Relaxed crystal structures

Sr2InRuO6 (C2/m), relaxed in r2SCAN:
{"group": "C2/m", "cell": {"a": 9.804, "b": 5.669, "c": 5.749, "beta": 125.32}, "sites": [["Sr", "4i", 0.2485, 0, 0.7411], ["In", "2a", 0, 0, 0], ["Ru", "2d", 0, 0.5, 0.5], ["O", "4i", 0.2624, 0, 0.1879], ["O", "8j", 0.0411, 0.2593, 0.3043]]}

Sr2InRuO6 (P21/c), relaxed in r2SCAN:
{"group": "P2_1/c", "cell": {"a": 5.688, "b": 5.7, "c": 9.83, "beta": 125.15}, "sites": [["Sr", "4e", 0.2564, 0.0308, 0.7503], ["In", "2a", 0, 0, 0], ["Ru", "2d", 0.5, 0, 0.5], ["O", "4e", 0.1938, 0.0133, 0.262], ["O", "4e", 0.2639, 0.7054, 0.0352], ["O", "4e", 0.3333, 0.2274, 0.0366]]}

SrLaNiRuO6 (Cm), relaxed in r2SCAN:
{"group": "Cm", "cell": {"a": 9.598, "b": 5.519, "c": 5.6, "beta": 125.63}, "sites": [["Sr", "2a", 0.2485, 0, 0.743], ["La", "2a", 0.7465, 0, 0.2521], ["Ni", "2a", -0.0043, 0, -0.0078], ["Ru", "2a", 0.4966, 0, 0.4926], ["O", "2a", 0.2534, 0, 0.1904], ["O", "2a", 0.7436, 0, 0.8229], ["O", "4b", 0.04, 0.259, 0.2879], ["O", "4b", 0.9619, 0.2484, 0.6987]]}

Ba2LaRuO6 (C2/m), relaxed in SCAN:
{"group": "C2/m", "cell": {"a": 10.431, "b": 6.016, "c": 6.078, "beta": 125.28}, "sites": [["Ba", "4i", 0.2481, 0, 0.7451], ["La", "2a", 0, 0, 0], ["Ru", "2d", 0, 0.5, 0.5], ["O", "4i", 0.2734, 0, 0.2235], ["O", "8j", 0.0262, 0.271, 0.3008]]}
